Relaxed structures: P-3m1 Rb2PtC2(11-20) on P63/mmc MoTe2(0001)

2 cells of Rb2PtC2(11-20) on 9 of MoTe2(0001), with [1-101] along [11-20]; the film is strained by +2.5% and −0.6% in the plane and −0.3% along its normal. The learned potential PET-MAD placed the film on the substrate, for up to three pairs of terminations. DFT then relaxed up to 6 Å on each side of the interface, with the rest of the substrate held and the rest of the film rigid, and the same atoms of each slab alone.

The interface (36 C, 36 Mo, 18 Pt, 36 Rb and 72 Te atoms), relaxed in r2SCAN+rVV10:
198
Lattice="10.6375 0 0 -5.3187 9.2123 0 0 0 64" pbc="T T F"
Te 1.768 1.024 7.326
Te 5.314 1.024 7.326
Te 8.86 1.024 7.326
Te -0.005 4.094 7.326
Te 3.541 4.094 7.326
Te 7.087 4.094 7.326
Te -1.778 7.165 7.326
Te 1.768 7.165 7.326
Te 5.314 7.165 7.326
Mo -0.007 2.048 9.116
Mo 3.539 2.048 9.116
Mo 7.085 2.048 9.116
Mo -1.78 5.119 9.116
Mo 1.766 5.119 9.116
Mo 5.312 5.119 9.116
Mo -3.553 8.19 9.116
Mo -0.007 8.19 9.116
Mo 3.539 8.19 9.116
Te 1.767 1.024 10.91
Te 5.313 1.024 10.91
Te 8.859 1.024 10.91
Te -0.006 4.094 10.91
Te 3.54 4.094 10.91
Te 7.086 4.094 10.91
Te -1.779 7.165 10.91
Te 1.767 7.165 10.91
Te 5.313 7.165 10.91
Te 0 2.047 14.388
Te 3.546 2.047 14.388
Te 7.092 2.047 14.388
Te -1.773 5.118 14.388
Te 1.773 5.118 14.388
Te 5.319 5.118 14.388
Te -3.546 8.189 14.388
Te 0 8.189 14.388
Te 3.546 8.189 14.388
Mo 1.773 1.024 16.183
Mo 5.319 1.024 16.183
Mo 8.865 1.024 16.183
Mo 0 4.094 16.183
Mo 3.546 4.094 16.183
Mo 7.092 4.094 16.183
Mo -1.773 7.165 16.183
Mo 1.773 7.165 16.183
Mo 5.319 7.165 16.183
Te 0 2.047 17.978
Te 3.546 2.047 17.978
Te 7.092 2.047 17.978
Te -1.773 5.118 17.978
Te 1.773 5.118 17.978
Te 5.319 5.118 17.978
Te -3.546 8.189 17.978
Te 0 8.189 17.978
Te 3.546 8.189 17.978
Te 1.773 1.024 21.507
Te 5.319 1.024 21.507
Te 8.865 1.024 21.507
Te 0 4.094 21.507
Te 3.546 4.094 21.507
Te 7.092 4.094 21.507
Te -1.773 7.165 21.507
Te 1.773 7.165 21.507
Te 5.319 7.165 21.507
Mo 0 2.047 23.303
Mo 3.546 2.047 23.303
Mo 7.092 2.047 23.303
Mo -1.773 5.118 23.303
Mo 1.773 5.118 23.303
Mo 5.319 5.118 23.303
Mo -3.546 8.189 23.303
Mo 0 8.189 23.303
Mo 3.546 8.189 23.303
Te 1.773 1.024 25.098
Te 5.319 1.024 25.098
Te 8.865 1.024 25.098
Te 0 4.094 25.098
Te 3.546 4.094 25.098
Te 7.092 4.094 25.098
Te -1.773 7.165 25.098
Te 1.773 7.165 25.098
Te 5.319 7.165 25.098
Te 7.087 2.037 28.586
Te 0.007 2.051 28.601
Te 3.555 2.06 28.601
Te -1.766 5.117 28.588
Te 1.785 5.127 28.609
Te 5.306 5.12 28.604
Te -3.54 8.191 28.597
Te 0.019 8.184 28.611
Te 3.543 8.178 28.6
Mo 1.794 1.028 30.386
Mo 5.318 1.028 30.401
Mo 8.859 1.011 30.378
Mo 0.013 4.109 30.387
Mo 3.538 4.097 30.418
Mo 7.092 4.087 30.372
Mo -1.767 7.16 30.384
Mo 1.792 7.157 30.424
Mo 5.319 7.174 30.393
Te 0 2.049 32.152
Te 3.568 2.049 32.203
Te 7.083 2.048 32.175
Te -1.781 5.105 32.164
Te 1.773 5.121 32.235
Te 5.332 5.114 32.18
Te -3.528 8.198 32.171
Te 0.005 8.194 32.185
Te 3.555 8.192 32.222
C 6.25 0.338 35.431
Rb 1.928 1.967 35.407
Pt 5.248 2.092 35.413
Rb 8.583 2.201 35.413
C 4.242 3.846 35.438
C 3.561 4.925 35.443
Rb -0.741 6.626 35.409
Pt 2.576 6.694 35.424
Rb 5.854 6.827 35.395
C 1.604 8.464 35.434
C 0.241 1.544 37.991
C -0.396 2.651 37.993
Rb 5.828 4.127 38.048
Pt -1.407 4.402 37.984
C -2.419 6.151 37.984
C -3.058 7.256 37.981
Pt -4.069 9.006 37.98
Rb 4.654 0.076 38.054
Rb 1.988 4.672 38.06
Rb 3.169 8.732 38.061
C 6.295 0.37 40.688
Rb 1.842 1.821 40.688
Pt 5.236 2.103 40.686
Rb 8.642 2.373 40.685
C 4.179 3.83 40.688
C 3.636 4.976 40.688
Rb -0.817 6.427 40.688
Pt 2.576 6.709 40.686
Rb 5.983 6.979 40.685
C 1.52 8.436 40.688
Rb 4.653 0.069 43.353
C 0.19 1.527 43.356
C -0.353 2.673 43.355
Rb 5.831 4.124 43.355
Pt -1.413 4.406 43.354
Rb 1.994 4.676 43.353
C -2.47 6.133 43.356
C -3.012 7.279 43.355
Rb 3.172 8.73 43.355
Pt -4.072 9.012 43.354
C 6.295 0.37 46.023
Rb 1.842 1.821 46.023
Pt 5.236 2.103 46.021
Rb 8.642 2.373 46.02
C 4.179 3.83 46.023
C 3.636 4.976 46.023
Rb -0.817 6.427 46.023
Pt 2.576 6.709 46.021
Rb 5.983 6.979 46.02
C 1.52 8.436 46.023
Rb 4.653 0.069 48.688
C 0.19 1.527 48.691
C -0.353 2.673 48.69
Rb 5.831 4.124 48.69
Pt -1.413 4.406 48.688
Rb 1.994 4.676 48.688
C -2.47 6.133 48.691
C -3.012 7.279 48.69
Rb 3.172 8.73 48.69
Pt -4.072 9.012 48.688
C 6.295 0.37 51.358
Rb 1.842 1.821 51.357
Pt 5.236 2.103 51.356
Rb 8.642 2.373 51.355
C 4.179 3.83 51.358
C 3.636 4.976 51.358
Rb -0.817 6.427 51.357
Pt 2.576 6.709 51.356
Rb 5.983 6.979 51.355
C 1.52 8.436 51.358
Rb 4.603 0.048 53.895
Rb 5.861 4.148 53.901
Rb 1.943 4.655 53.895
Rb 3.202 8.754 53.901
C 0.241 1.548 54.131
C -0.41 2.641 54.131
Pt -1.417 4.399 54.15
C -2.418 6.155 54.131
C -3.07 7.247 54.131
Pt -4.077 9.005 54.15
C 6.222 0.318 56.433
Pt 5.231 2.086 56.433
C 4.247 3.851 56.432
C 3.563 4.924 56.433
Pt 2.572 6.692 56.433
C 1.588 8.457 56.432
Rb 1.967 2.073 56.68
Rb 8.495 2.11 56.681
Rb -0.693 6.679 56.68
Rb 5.836 6.716 56.681

The strained slab of P-3m1 Rb2PtC2(11-20) alone (36 C, 18 Pt and 36 Rb atoms), relaxed in r2SCAN+rVV10:
90
Lattice="10.6375 0 0 -5.3187 9.2123 0 0 0 34.56" pbc="T T F"
Rb 1.99 2.078 6.623
Rb 8.486 2.123 6.624
Rb -0.669 6.684 6.623
Rb 5.826 6.731 6.623
C 6.221 0.331 6.815
Pt 5.239 2.099 6.832
C 4.256 3.866 6.815
C 3.562 4.937 6.816
Pt 2.58 6.705 6.832
C 1.597 8.472 6.816
C 0.247 1.547 9.163
C -0.4 2.649 9.162
Pt -1.405 4.402 9.16
C -2.412 6.154 9.163
C -3.059 7.255 9.162
Pt -4.065 9.008 9.16
Rb 4.637 0.059 9.374
Rb 5.844 4.146 9.371
Rb 1.978 4.664 9.374
Rb 3.184 8.753 9.372
C 6.301 0.375 11.945
Rb 1.848 1.825 11.945
Pt 5.241 2.107 11.943
Rb 8.648 2.377 11.943
C 4.185 3.835 11.945
C 3.642 4.981 11.945
Rb -0.811 6.432 11.945
Pt 2.582 6.713 11.943
Rb 5.988 6.983 11.943
C 1.525 8.441 11.945
Rb 4.659 0.074 14.61
C 0.196 1.532 14.613
C -0.347 2.678 14.613
Rb 5.837 4.128 14.612
Pt -1.407 4.41 14.611
Rb 1.999 4.68 14.61
C -2.464 6.138 14.613
C -3.007 7.284 14.613
Rb 3.178 8.735 14.612
Pt -4.066 9.016 14.611
C 6.301 0.375 17.28
Rb 1.848 1.825 17.28
Pt 5.241 2.107 17.278
Rb 8.648 2.377 17.277
C 4.185 3.835 17.28
C 3.642 4.981 17.28
Rb -0.811 6.432 17.28
Pt 2.582 6.713 17.278
Rb 5.988 6.983 17.277
C 1.525 8.441 17.28
Rb 4.659 0.074 19.945
C 0.196 1.532 19.948
C -0.347 2.678 19.947
Rb 5.837 4.128 19.947
Pt -1.407 4.41 19.945
Rb 1.999 4.68 19.945
C -2.464 6.138 19.948
C -3.007 7.284 19.947
Rb 3.178 8.735 19.947
Pt -4.066 9.016 19.945
C 6.301 0.375 22.615
Rb 1.848 1.825 22.614
Pt 5.241 2.107 22.613
Rb 8.648 2.377 22.612
C 4.185 3.835 22.615
C 3.642 4.981 22.615
Rb -0.811 6.432 22.614
Pt 2.582 6.713 22.613
Rb 5.988 6.983 22.612
C 1.525 8.441 22.615
Rb 4.608 0.053 25.152
Rb 5.867 4.153 25.158
Rb 1.949 4.659 25.152
Rb 3.207 8.759 25.158
C 0.247 1.553 25.388
C -0.405 2.645 25.389
Pt -1.411 4.403 25.407
C -2.413 6.159 25.388
C -3.064 7.252 25.389
Pt -4.071 9.009 25.407
C 6.228 0.322 27.69
Pt 5.237 2.09 27.691
C 4.253 3.856 27.689
C 3.569 4.928 27.69
Pt 2.578 6.696 27.691
C 1.593 8.462 27.689
Rb 1.972 2.078 27.937
Rb 8.501 2.115 27.939
Rb -0.687 6.684 27.937
Rb 5.842 6.721 27.939
